Relaxed surfaces of Hf9W4Se (P63/mmc)

Miller indices refer to the conventional cell with roughly a = 8.7 Å, c = 8.7 Å. A slab's termination, or an adsorbate's site, needn't be the most stable one. Unless it was free, the lattice is the bulk crystal's, which may come from another functional.

A (10-10) slab (36 Hf, 4 Se and 16 W atoms), relaxed in r2SCAN:
56
Lattice="8.6281 0 0 0 8.7255 0 0 0 29.4462" pbc="T T F"
Hf 2.157 1.736 7.805
Hf 2.157 6.99 7.805
Hf 0.559 4.363 8.057
Hf 3.755 4.363 8.057
Se 6.471 0 8.508
W 6.471 4.363 9.335
Hf 4.769 1.852 9.443
Hf 8.173 1.852 9.443
Hf 4.769 6.874 9.443
Hf 8.173 6.874 9.443
W 2.157 2.929 10.197
W 2.157 5.796 10.197
Hf 2.157 0 10.286
W 4.353 4.363 10.959
W 8.589 4.363 10.959
Hf 6.471 0 11.572
W 6.471 2.907 11.787
W 6.471 5.819 11.787
Hf 0.396 1.818 12.414
Hf 3.918 1.818 12.414
Hf 0.396 6.908 12.414
Hf 3.918 6.908 12.414
W 2.157 4.363 12.612
Se 2.157 0 13.448
Hf 4.732 4.363 13.872
Hf 8.21 4.363 13.872
Hf 6.471 1.601 14.389
Hf 6.471 7.125 14.389
Hf 2.157 2.762 15.057
Hf 2.157 5.964 15.057
Hf 0.418 0 15.574
Hf 3.896 0 15.574
Se 6.471 4.363 15.998
W 6.471 0 16.834
Hf 4.71 2.545 17.033
Hf 8.232 2.545 17.033
Hf 4.71 6.181 17.033
Hf 8.232 6.181 17.033
W 2.157 1.456 17.659
W 2.157 7.269 17.659
Hf 2.157 4.363 17.874
W 0.039 0 18.487
W 4.275 0 18.487
W 6.471 1.434 19.249
Hf 6.471 4.363 19.16
W 6.471 7.292 19.249
Hf 0.455 2.511 20.003
Hf 3.859 2.511 20.003
Hf 0.455 6.215 20.003
Hf 3.859 6.215 20.003
W 2.157 0 20.112
Se 2.157 4.363 20.938
Hf 4.873 0 21.389
Hf 8.069 0 21.389
Hf 6.471 2.627 21.641
Hf 6.471 6.098 21.641

A (11-20) slab (54 Hf, 6 Se and 24 W atoms), relaxed in r2SCAN:
84
Lattice="8.6281 0 0 0 15.113 0 0 0 28.7824" pbc="T T F"
Hf 4.897 6.133 7.623
Hf 8.045 6.133 7.623
Hf 0.583 8.98 7.623
Hf 3.731 8.98 7.623
Hf 6.471 3.7 8.596
W 2.157 6.718 8.649
W 6.471 8.395 8.649
Hf 2.157 11.413 8.596
Se 2.157 2.433 9.943
Se 6.471 12.68 9.943
Hf 0.462 4.589 9.959
Hf 3.852 4.589 9.959
Hf 4.776 10.524 9.959
Hf 8.166 10.524 9.959
W 6.471 5.894 10.133
W 0 7.557 10.068
W 4.314 7.557 10.068
W 2.157 9.219 10.133
Hf 6.471 0.655 10.265
Hf 2.157 14.458 10.265
W 2.157 6.703 11.475
W 6.471 8.41 11.475
Hf 6.471 3.423 11.62
Hf 2.157 11.69 11.62
Hf 0.425 1.473 11.83
Hf 3.889 1.473 11.83
Hf 4.739 13.64 11.83
Hf 8.203 13.64 11.83
Hf 4.712 6.075 12.567
Hf 8.23 6.075 12.567
Hf 0.398 9.038 12.567
Hf 3.916 9.038 12.567
Hf 2.157 4.087 12.764
Hf 6.471 11.026 12.764
W 6.471 0.83 12.955
W 2.157 14.283 12.955
W 0 0 14.391
W 4.314 0 14.391
W 2.157 1.652 14.391
Hf 4.716 2.934 14.391
Hf 8.226 2.934 14.391
Se 6.471 5.034 14.391
Hf 2.157 6.871 14.391
Hf 6.471 8.242 14.391
Se 2.157 10.079 14.391
Hf 0.402 12.179 14.391
Hf 3.912 12.179 14.391
W 6.471 13.461 14.391
W 6.471 0.83 15.827
W 2.157 14.283 15.827
Hf 2.157 4.087 16.018
Hf 6.471 11.026 16.018
Hf 4.712 6.075 16.216
Hf 8.23 6.075 16.216
Hf 0.398 9.038 16.216
Hf 3.916 9.038 16.216
Hf 0.425 1.473 16.952
Hf 3.889 1.473 16.952
Hf 4.739 13.64 16.952
Hf 8.203 13.64 16.952
Hf 6.471 3.423 17.162
Hf 2.157 11.69 17.162
W 2.157 6.703 17.308
W 6.471 8.41 17.308
Hf 6.471 0.655 18.517
Hf 2.157 14.458 18.517
W 6.471 5.894 18.65
W 2.157 9.219 18.65
W 0 7.557 18.714
W 4.314 7.557 18.714
Se 2.157 2.433 18.839
Hf 0.462 4.589 18.823
Hf 3.852 4.589 18.823
Hf 4.776 10.524 18.823
Hf 8.166 10.524 18.823
Se 6.471 12.68 18.839
W 2.157 6.718 20.133
W 6.471 8.395 20.133
Hf 6.471 3.7 20.186
Hf 2.157 11.413 20.186
Hf 4.897 6.133 21.159
Hf 8.045 6.133 21.159
Hf 0.583 8.98 21.159
Hf 3.731 8.98 21.159

A (21-30) slab (72 Hf, 8 Se and 32 W atoms), relaxed in r2SCAN:
112
Lattice="8.6281 0 0 0 23.0855 0 0 0 29.0858" pbc="T T F"
Hf 0.588 17.383 7.653
Hf 3.726 17.383 7.653
Hf 4.898 14.591 8.194
Hf 8.044 14.591 8.194
Hf 2.157 19.966 8.154
W 6.471 17.003 8.771
W 2.157 15.362 9.087
Hf 2.157 0.227 9.261
Se 6.471 21.4 9.378
Hf 6.471 12.389 9.617
Hf 4.777 19.333 9.665
Hf 8.165 19.333 9.665
W 2.157 18.104 10.066
W 0.001 16.456 10.322
W 4.313 16.456 10.322
Hf 0.557 2.615 10.353
Hf 3.757 2.615 10.353
W 6.471 14.838 10.703
Hf 0.46 13.527 10.784
Hf 3.854 13.527 10.784
Hf 4.762 22.866 10.848
Hf 8.18 22.866 10.848
Hf 2.157 5.175 10.971
Hf 2.157 20.846 11.044
Se 2.157 11.419 11.179
W 6.471 17.57 11.539
W 6.471 2.206 11.558
Hf 6.471 9.707 11.826
W 2.157 0.564 11.915
W 2.157 15.895 11.858
Se 6.471 6.685 12.039
Hf 2.157 8.414 12.072
Hf 6.471 20.413 12.266
Hf 4.777 4.568 12.455
Hf 8.165 4.568 12.455
Hf 0.401 18.398 12.487
Hf 3.913 18.398 12.487
Hf 6.471 12.693 12.637
W 2.157 3.27 12.847
W 4.356 1.676 13.091
W 8.586 1.676 13.091
Hf 4.715 15.487 13.057
Hf 8.228 15.487 13.057
Hf 0.429 10.813 13.206
Hf 3.885 10.813 13.206
W 6.471 0.034 13.41
Hf 2.157 13.569 13.626
Hf 0.392 21.873 13.644
Hf 3.922 21.873 13.644
Hf 4.728 7.914 13.76
Hf 8.214 7.914 13.76
Hf 2.157 5.969 13.924
Se 2.157 19.82 14.031
W 6.471 2.791 14.345
W 6.471 10.406 14.424
Hf 6.471 17.98 14.413
W 2.157 1.137 14.662
W 2.157 8.752 14.741
Hf 2.157 16.648 14.673
Se 6.471 14.809 15.054
Hf 6.471 5.574 15.162
Hf 0.414 3.628 15.326
Hf 3.9 3.628 15.326
Hf 4.706 12.756 15.441
Hf 8.236 12.756 15.441
Hf 6.471 21.059 15.46
W 2.157 11.509 15.675
Hf 4.743 0.729 15.88
Hf 8.199 0.729 15.88
W 0.042 9.867 15.994
W 4.272 9.867 15.994
Hf 0.4 19.141 16.029
Hf 3.914 19.141 16.029
W 6.471 8.273 16.239
Hf 2.157 21.935 16.449
Hf 0.463 6.975 16.631
Hf 3.851 6.975 16.631
Hf 4.715 16.23 16.599
Hf 8.227 16.23 16.599
Hf 2.157 14.216 16.82
Hf 6.471 3.129 17.014
Se 2.157 4.858 17.047
W 6.471 10.979 17.171
W 6.471 18.733 17.228
Hf 2.157 1.836 17.26
W 2.157 9.337 17.528
W 2.157 17.059 17.546
Se 6.471 0.124 17.907
Hf 6.471 13.783 18.042
Hf 6.471 6.368 18.115
Hf 0.448 11.762 18.238
Hf 3.866 11.762 18.238
Hf 4.774 21.102 18.302
Hf 8.169 21.102 18.302
W 2.157 19.79 18.383
Hf 4.871 8.927 18.732
Hf 8.071 8.927 18.732
W 4.315 18.173 18.764
W 8.627 18.173 18.764
W 6.471 16.524 19.02
Hf 0.463 15.295 19.421
Hf 3.851 15.295 19.421
Hf 2.157 22.24 19.469
Se 2.157 13.229 19.708
Hf 6.471 11.316 19.825
W 6.471 19.267 19.999
W 2.157 17.625 20.314
Hf 6.471 14.662 20.932
Hf 0.584 20.038 20.891
Hf 3.73 20.038 20.891
Hf 4.902 17.246 21.433
Hf 8.04 17.246 21.433

A (20-21) slab (54 Hf, 6 Se and 24 W atoms), relaxed in r2SCAN with the first 38 atoms held:
84
Lattice="8.7255 0 0 4.3628 18.8382 0 0 0 27.6024" pbc="T T F"
Hf 6.197 15.602 11.512
Hf 11.254 15.602 11.512
W 4.363 0.921 11.738
Hf 1.834 5.078 11.965
Hf 6.891 5.078 11.965
Hf 5.967 12.449 12.298
Hf 11.484 12.449 12.298
Hf 4.363 9.615 12.358
W 8.726 17.117 12.394
Hf 8.726 14.256 12.516
Hf 6.197 18.793 12.909
Hf 11.254 18.793 12.909
Hf 8.726 2.629 13.214
Se 4.363 16.773 13.18
W 2.925 2.564 13.364
W 5.801 2.564 13.364
W 4.363 4.872 13.469
W 2.925 7.181 13.574
W 5.801 7.181 13.574
Hf 8.726 7.116 13.723
Se 8.726 11.81 13.757
Hf 6.891 9.79 14.029
Hf 10.56 9.79 14.029
Hf 4.363 14.327 14.422
W 4.363 11.466 14.544
Hf 4.363 0.13 14.579
Hf 7.122 16.134 14.639
Hf 10.329 16.134 14.639
Hf 1.834 4.667 14.973
Hf 6.891 4.667 14.973
W 4.363 8.824 15.199
Hf 6.891 12.981 15.426
Hf 10.56 12.981 15.426
Hf 1.604 1.515 15.759
Hf 7.122 1.515 15.759
Hf 4.363 17.519 15.819
W 4.363 6.182 15.855
Hf 4.363 3.321 15.977
Hf 8.726 17.476 7.693
Hf 1.741 0.123 7.981
Hf 6.984 0.123 7.981
Hf 6.101 15.958 8.583
Hf 11.35 15.958 8.583
Hf 4.363 1.548 8.852
Hf 4.363 13.521 9.915
W 8.726 15.673 9.943
W 7.293 13.519 10.038
W 10.158 13.519 10.038
W 7.284 18.041 10.181
W 10.167 18.041 10.181
Hf 4.363 18.045 10.287
Se 8.726 3.866 10.422
Hf 1.845 1.923 10.531
Hf 6.881 1.923 10.531
Hf 4.363 6.532 11.048
W 4.363 3.534 11.132
Hf 8.726 11.227 11.062
Hf 7.126 8.277 11.417
Hf 10.325 8.277 11.417
Hf 1.859 7.772 16.396
Hf 6.866 7.772 16.396
Se 8.726 5.854 16.539
Hf 8.726 10.531 16.689
W 2.923 10.496 16.77
W 5.803 10.496 16.77
W 4.363 12.798 16.904
W 5.797 15.12 16.999
W 11.654 15.12 16.999
Hf 8.726 15.045 17.239
Se 4.363 0.96 17.313
Hf 6.896 17.683 17.481
Hf 10.555 17.683 17.481
W 8.726 0.412 17.886
Hf 4.363 8.179 18.114
Hf 6.874 12.625 18.489
Hf 10.577 12.625 18.489
W 4.363 16.945 18.653
Hf 7 9.543 18.952
Hf 10.451 9.543 18.952
W 4.363 14.081 19.178
Hf 4.363 11.046 19.346
Hf 6.615 15.622 19.698
Hf 10.836 15.622 19.698
Se 8.726 13.984 20.018
